Relaxed structures from a DFT study of a C dangling bond (backed by three Si) near the interface of SiO2 on 4H-SiC(1-100)

They can include metastable forms and reference structures, such as a clean host or a free molecule. Learned potentials proposed many of the starting structures, and made any amorphous part.

A periodic cell (C160H7O138Si224, net moment 1 μB), relaxed in HSE06:
529
Lattice="12.3112 10.0772 0 -12.3112 10.0772 0 -0.1149 0.7693 25.09" pbc="T T T"
Si -4.682 5.168 0.197
Si 4.534 5.277 0.183
C -4.541 7.073 0.21
C 7.77 7.073 0.21
C -7.697 7.193 0.166
C 4.615 7.192 0.163
H -9.268 10.027 0.187
Si -4.682 15.245 0.198
Si 4.532 15.356 0.184
Si 1.484 5.292 0.327
C 1.496 7.182 0.25
Si 1.485 15.37 0.328
C 1.497 17.26 0.253
Si -1.558 5.145 0.368
C -1.563 7.037 0.379
Si -1.558 15.223 0.368
C -1.564 17.114 0.379
Si 3.032 2.784 1.131
C -3.155 4.542 1.142
Si 3.065 7.741 1.137
Si -9.247 7.761 1.141
Si -6.139 7.77 1.065
Si 6.172 7.771 1.065
Si 3.033 12.856 1.124
C -3.155 14.619 1.143
C -6.231 14.654 1.062
C 6.08 14.656 1.062
Si -0.011 2.648 1.173
Si -3.12 2.697 1.242
C -0.006 4.535 1.188
C 3.04 4.678 1.195
Si -3.091 7.757 1.212
Si -0.024 7.76 1.195
Si 9.22 7.757 1.212
C -9.261 9.629 1.211
C -0.073 9.638 1.207
C -6.137 9.654 1.175
C -3.113 9.653 1.197
C 6.179 9.655 1.174
C 9.199 9.653 1.197
Si -0.012 12.728 1.171
Si -6.209 12.768 1.151
Si -3.121 12.774 1.242
Si 6.105 12.772 1.15
C -0.006 14.614 1.187
C 3.04 14.752 1.194
Si -0.025 17.836 1.195
C -0.07 19.715 1.21
C 3.054 9.569 1.359
C 1.535 2.086 2.04
Si -7.712 10.28 2.033
Si 4.614 10.287 2.031
C -7.756 12.178 2.013
C 1.535 12.165 2.037
C 4.557 12.18 2.01
C -1.562 2.08 2.084
Si -10.805 10.27 2.053
Si -4.641 10.267 2.103
Si -1.584 10.264 2.109
Si 1.493 10.278 2.05
Si 7.673 10.268 2.103
Si 10.73 10.263 2.109
C -4.673 12.163 2.079
C -1.563 12.158 2.083
C 7.639 12.164 2.08
Si -6.196 5.218 2.882
Si -3.127 5.212 2.925
Si 6.115 5.217 2.882
C -6.157 7.116 2.862
C 3.059 7.127 2.936
C 6.154 7.117 2.862
Si -3.127 15.289 2.925
C 3.059 17.214 2.927
Si -0.023 5.2 2.958
Si 3.05 5.243 2.96
C -3.098 7.108 2.959
C -0.02 7.101 2.952
Si -0.024 15.278 2.958
Si 3.05 15.327 2.955
C -3.099 17.185 2.96
C -0.021 17.178 2.953
Si -1.565 2.703 3.842
Si 1.517 2.705 3.822
C -4.663 4.595 3.808
C -1.579 4.591 3.823
C 1.515 4.593 3.849
C 4.592 4.598 3.812
Si -4.643 7.735 3.819
Si -1.559 7.732 3.844
Si 1.517 7.746 3.831
Si 7.669 7.735 3.819
Si -7.703 7.752 3.789
Si 4.609 7.752 3.79
C -10.806 9.634 3.83
C -7.711 9.64 3.812
C 1.5 9.635 3.836
C 4.605 9.641 3.819
Si -7.736 12.785 3.804
Si -4.656 12.783 3.836
Si -1.566 12.781 3.842
Si 1.518 12.783 3.82
Si 4.575 12.786 3.802
Si 7.657 12.784 3.837
C -4.663 14.671 3.808
C -1.58 14.668 3.823
C 1.516 14.673 3.848
C 4.59 14.677 3.81
Si -1.559 17.809 3.844
Si 1.518 17.823 3.831
C -4.639 9.623 3.856
C -1.572 9.621 3.863
C 7.675 9.624 3.856
C 10.741 9.62 3.863
Si -0.026 0.184 4.727
C -0.025 2.08 4.714
Si -9.259 10.261 4.703
Si -6.183 10.264 4.713
Si -3.104 10.259 4.739
Si -0.031 10.263 4.731
Si 3.052 10.261 4.702
Si 6.133 10.265 4.717
Si 9.209 10.259 4.74
C -9.263 12.156 4.703
C -6.195 12.156 4.694
C -3.107 12.156 4.721
C -0.026 12.159 4.713
C 3.048 12.157 4.701
C 6.117 12.158 4.694
C 9.205 12.156 4.721
Si -4.65 5.226 5.589
Si -1.572 5.225 5.6
Si 1.508 5.226 5.621
Si 4.591 5.227 5.587
C -7.711 7.123 5.576
C -4.641 7.118 5.594
C -1.563 7.115 5.615
C 1.513 7.12 5.613
C 4.601 7.123 5.576
C 7.67 7.118 5.594
Si -4.65 15.303 5.589
Si -1.572 15.302 5.6
Si 1.508 15.303 5.62
Si 4.591 15.304 5.586
C -1.562 17.192 5.615
C 1.514 17.197 5.612
Si -0.034 2.706 6.485
C -3.105 4.595 6.483
C -0.042 4.596 6.499
C 3.054 4.596 6.496
Si -6.176 7.745 6.475
Si -3.102 7.743 6.492
Si -0.029 7.742 6.506
Si 3.061 7.742 6.484
Si 6.136 7.745 6.475
C -9.263 9.63 6.481
C -6.178 9.632 6.483
C -3.096 9.632 6.507
C -0.03 9.63 6.502
C 3.049 9.63 6.48
C 6.135 9.632 6.485
C 9.216 9.632 6.507
Si -9.267 12.782 6.472
Si -6.186 12.781 6.46
Si -3.101 12.783 6.493
Si -0.034 12.784 6.484
Si 3.044 12.782 6.471
Si 6.126 12.782 6.46
Si 9.211 12.783 6.493
C -6.189 14.669 6.466
C -3.105 14.672 6.483
C -0.041 14.673 6.499
C 3.054 14.673 6.496
C 6.122 14.669 6.465
Si -3.102 17.82 6.493
Si -0.029 17.819 6.505
Si 3.061 17.818 6.484
C -0.028 19.707 6.5
C -7.722 12.154 7.325
C 4.589 12.154 7.324
C -1.559 2.088 7.395
C 1.498 2.079 7.356
Si -10.803 10.262 7.375
Si -7.721 10.26 7.354
Si -4.639 10.264 7.371
Si -1.559 10.266 7.397
Si 1.508 10.262 7.375
Si 4.591 10.26 7.354
Si 7.674 10.264 7.372
Si 10.753 10.266 7.396
C -4.646 12.157 7.351
C -1.56 12.165 7.395
C 1.498 12.156 7.355
C 7.665 12.157 7.351
C -6.166 7.116 8.243
C 6.145 7.116 8.243
Si -6.188 15.302 8.232
Si 6.123 15.302 8.232
Si -3.102 5.228 8.261
Si -0.05 5.226 8.281
Si 3.054 5.223 8.281
C -3.1 7.121 8.267
C -0.038 7.118 8.289
C 3.062 7.117 8.27
Si -3.102 15.306 8.261
Si -0.05 15.303 8.281
Si 3.054 15.3 8.281
C -3.1 17.198 8.267
C -0.038 17.195 8.288
C 3.062 17.194 8.269
Si 1.487 2.697 9.123
C -4.655 4.595 9.092
C 1.489 4.587 9.146
Si -7.689 7.732 9.14
Si -4.636 7.749 9.148
Si 4.623 7.732 9.14
Si 7.676 7.748 9.149
C -7.714 9.616 9.118
C -4.629 9.634 9.141
C 4.597 9.616 9.118
C 7.683 9.634 9.142
Si -7.718 12.782 9.075
Si -4.647 12.785 9.117
Si 1.487 12.774 9.123
Si 4.593 12.782 9.075
Si 7.664 12.785 9.117
C -4.655 14.672 9.092
C 1.489 14.665 9.146
Si -1.559 2.713 9.182
C -1.584 4.605 9.209
C 4.609 4.594 9.164
Si -1.581 7.748 9.183
Si 1.514 7.743 9.151
C -10.809 9.629 9.153
C -1.554 9.638 9.174
C 1.502 9.629 9.153
C 10.758 9.638 9.174
Si -1.559 12.79 9.182
C -1.584 14.682 9.209
C 4.609 14.671 9.163
Si -1.58 17.825 9.182
Si 1.513 17.82 9.151
C -9.258 12.123 9.904
C 3.053 12.123 9.904
C 6.11 12.147 9.95
Si -9.25 10.226 10.003
Si 3.061 10.226 10.003
Si -6.182 10.265 9.986
Si -3.094 10.275 10.041
Si 6.13 10.265 9.986
Si 9.218 10.275 10.042
C -6.202 12.147 9.95
C -3.115 12.157 10.014
C 9.196 12.157 10.014
C -0.014 2.097 10.103
Si -0.022 10.27 10.082
C -0.014 12.174 10.102
Si -0.022 20.347 10.082
Si -4.663 5.235 10.837
Si -4.663 15.312 10.837
Si 1.48 5.235 10.912
C -7.645 7.114 10.924
C -4.631 7.134 10.931
C 1.517 7.125 10.928
C 4.666 7.114 10.925
C 7.681 7.134 10.931
Si 1.48 15.312 10.912
C 1.517 17.203 10.928
Si 4.648 5.22 10.973
Si -1.596 5.257 11.014
C -1.602 7.151 10.989
Si -1.596 15.334 11.014
Si 4.648 15.297 10.973
C -1.602 17.228 10.989
Si -9.276 12.776 11.6
Si 3.035 12.776 11.6
C 3.033 4.587 11.732
Si -6.244 12.754 11.701
Si 6.068 12.754 11.7
C 3.033 14.664 11.732
C -3.193 4.565 11.776
Si 3.11 7.696 11.767
Si -6.136 7.806 11.824
Si -0.032 7.761 11.804
Si 6.176 7.807 11.824
C -9.236 9.568 11.785
C 3.075 9.568 11.785
C -6.173 9.68 11.751
C -3.089 9.698 11.83
C 6.139 9.68 11.751
C 9.222 9.698 11.83
Si -3.102 12.764 11.784
Si 9.209 12.764 11.784
C -6.104 14.626 11.844
C -3.193 14.642 11.776
C 6.207 14.626 11.844
Si -0.031 17.838 11.804
Si 3.11 17.773 11.766
Si -0.013 2.752 11.917
C -0.047 4.648 11.921
Si -3.139 7.821 11.867
C -0.018 9.625 11.879
Si -0.013 12.829 11.916
C -0.047 14.725 11.921
Si -3.138 17.899 11.867
C -0.018 19.703 11.879
C 1.615 2.051 12.644
Si -7.719 10.281 12.639
Si 4.592 10.281 12.639
C 1.615 12.128 12.643
C -7.797 12.17 12.578
C -4.708 12.201 12.624
C 4.515 12.17 12.577
C 7.603 12.201 12.624
C -1.576 2.088 12.705
Si -10.74 10.222 12.681
Si 1.571 10.222 12.682
Si -4.663 10.335 12.659
Si 7.649 10.335 12.659
C -1.576 12.165 12.704
Si -1.549 10.294 12.785
Si 10.762 10.294 12.785
O -3.619 4.943 13.128
O -3.618 15.021 13.128
O 3.28 6.923 13.218
O 3.28 17 13.218
O -0.079 7.1 13.303
O -0.079 17.177 13.303
Si 2.985 5.334 13.435
Si 2.984 15.411 13.435
O -5.926 7.509 13.452
O 6.385 7.509 13.452
O -3.343 7.571 13.497
Si -5.159 14.523 13.505
Si 7.152 14.523 13.505
O -3.342 17.648 13.497
Si 0.078 5.506 13.609
Si 0.078 15.583 13.608
H -1.644 2.478 13.729
H -1.644 12.556 13.728
O 2.121 2.527 13.923
O 2.122 12.604 13.923
O -4.997 12.913 13.861
O 7.314 12.913 13.861
H -7.679 9.831 14.044
H 4.632 9.831 14.044
Si -8.551 12.858 14.11
Si 3.761 12.857 14.11
O 1.561 5.248 14.179
O -10.577 9.718 14.212
O -4.703 9.732 14.174
O 1.735 9.717 14.212
O 7.609 9.732 14.174
O 1.561 15.325 14.178
O 3.996 4.404 14.309
Si -4.656 8.106 14.324
Si 7.656 8.106 14.324
O 3.997 14.481 14.309
O -1.489 9.837 14.359
O 10.822 9.837 14.36
O -5.682 5.12 14.839
O -0.92 5.091 14.807
O -5.682 15.197 14.84
O -0.92 15.168 14.806
O -8.119 12.168 15.478
O 4.194 12.167 15.477
O 2.794 7.746 15.745
Si 1.767 9.007 15.659
O 2.795 17.824 15.742
Si 1.767 19.084 15.659
O -4.655 7.836 15.918
O 7.657 7.837 15.918
Si -1.123 9.423 15.887
Si -1.122 19.5 15.887
O 0.24 8.539 15.954
O 0.24 18.616 15.954
Si -0.966 4.687 16.372
Si -0.967 14.764 16.371
Si -6.202 15.242 16.365
Si 6.11 15.242 16.365
O -1.284 3.103 16.457
O -7.232 6.415 16.452
O 5.079 6.415 16.452
O -1.286 13.18 16.456
O -2.352 8.687 16.601
O -2.352 18.765 16.602
O -10.017 10.103 16.742
O 2.294 10.103 16.741
Si -8.319 7.532 16.827
Si 3.992 7.532 16.829
O -0.797 10.705 16.794
O 11.516 10.705 16.793
Si -8.108 12.92 16.91
Si 4.204 12.92 16.91
O -6.821 13.868 16.947
O 5.489 13.869 16.948
O 2.961 3.856 17.106
O 0.459 4.93 17.138
O -2.173 5.453 17.101
O -7.679 9.028 17.082
O 4.632 9.028 17.082
O 2.96 13.932 17.103
O 0.459 15.007 17.137
O -2.174 15.53 17.1
O -4.876 5.27 17.229
Si -3.803 8.361 17.232
Si 8.508 8.361 17.233
O -4.876 15.348 17.23
Si -0.61 2.041 17.471
Si -0.611 12.118 17.471
O 0.938 2.428 17.716
Si -8.709 10.153 17.708
Si 3.601 10.153 17.708
O 0.937 12.505 17.714
Si 1.538 3.928 17.843
Si 1.537 14.004 17.841
O -8.117 11.648 17.917
O 4.194 11.649 17.917
Si -3.514 5.536 18.001
O -4.528 9.643 17.965
O 7.783 9.643 17.966
Si -3.514 15.613 18.001
O 3.268 7.115 18.22
O 3.265 17.192 18.217
O -3.641 7.144 18.325
O -3.64 17.221 18.325
O -1.272 2.146 18.932
O -1.273 12.224 18.932
O -3.446 4.373 19.146
O -3.446 14.45 19.145
O -9.109 9.606 19.18
O 3.202 9.607 19.18
O 1.808 4.336 19.38
O 1.808 14.412 19.377
Si -4.3 10.211 19.503
Si 8.011 10.212 19.503
Si -8.973 8.029 19.554
Si 3.338 8.031 19.556
O -2.731 9.798 19.643
O 9.58 9.799 19.643
O -4.431 11.872 19.784
O 7.881 11.872 19.784
O -7.5 7.781 20.156
O 4.809 7.784 20.163
Si -3.766 13.339 20.313
Si 8.545 13.338 20.313
O -0.616 8.183 20.369
O -0.614 18.261 20.366
Si -1.037 2.179 20.533
O 2.08 7.639 20.46
O -5.309 9.324 20.469
O 7.003 9.326 20.47
Si -1.037 12.257 20.533
O 2.081 17.715 20.46
Si -1.644 9.391 20.762
Si -1.644 19.469 20.761
Si 1.205 4.353 20.877
Si 1.205 14.43 20.875
O 0.187 3.106 21.018
O 0.188 13.183 21.017
O -2.415 2.812 21.087
O 0.405 5.758 21.06
Si 0.617 7.366 21.077
Si -6.208 8.079 21.073
Si 6.101 8.084 21.079
O -0.79 10.742 21.057
O 11.522 10.742 21.057
O -2.415 12.89 21.088
O 0.402 15.835 21.054
Si 0.617 17.442 21.073
O -5.383 6.69 21.254
O 6.924 6.694 21.261
O -4.537 14.274 21.433
O 7.775 14.272 21.435
O 2.43 4.152 21.954
O -2.632 8.982 21.965
O 9.681 8.981 21.965
O 2.43 14.235 21.952
Si -4.517 5.656 22.17
Si -4.519 15.734 22.171
O -3.079 6.434 22.361
O -3.079 16.511 22.36
O -6.826 8.36 22.533
O 5.486 8.373 22.538
O 0.637 7.908 22.586
O 0.636 17.981 22.583
Si -2.937 7.894 23.084
O -9.372 8.981 23.14
O 2.938 8.981 23.136
Si -2.936 17.971 23.084
Si 2.741 4.511 23.502
Si 2.741 14.591 23.5
Si -7.834 8.937 23.629
Si 4.473 8.949 23.632
O -4.997 5.474 23.722
Si 1.412 8.804 23.662
O -11.546 10.304 23.705
O 0.764 10.307 23.704
O -4.997 15.55 23.723
Si 1.41 18.873 23.662
O 4.091 5.42 23.766
O -7.339 10.498 23.76
O 4.965 10.508 23.767
O 4.09 15.501 23.765
O 1.458 5.421 23.921
O -4.307 8.24 23.928
O 8.005 8.24 23.928
O -1.816 10.949 23.915
O 10.495 10.947 23.916
O -4.66 10.979 23.883
O 7.65 10.98 23.883
O 1.458 15.502 23.92
H -1.622 5.5 24.047
H -1.623 15.577 24.048
O -1.664 8.114 24.066
O -1.662 18.19 24.065
Si -0.328 1.037 24.585
O 2.859 3.266 24.576
Si -0.327 11.118 24.582
Si -6.134 11.197 24.574
Si 6.176 11.201 24.574
Si -3.238 11.286 24.623
Si 9.072 11.285 24.623
O 2.859 13.345 24.572
O -0.091 2.653 24.785
O -0.094 12.734 24.784
O -6.347 12.803 24.765
O 5.97 12.808 24.764
O -3.228 12.905 24.833
O 9.085 12.905 24.833
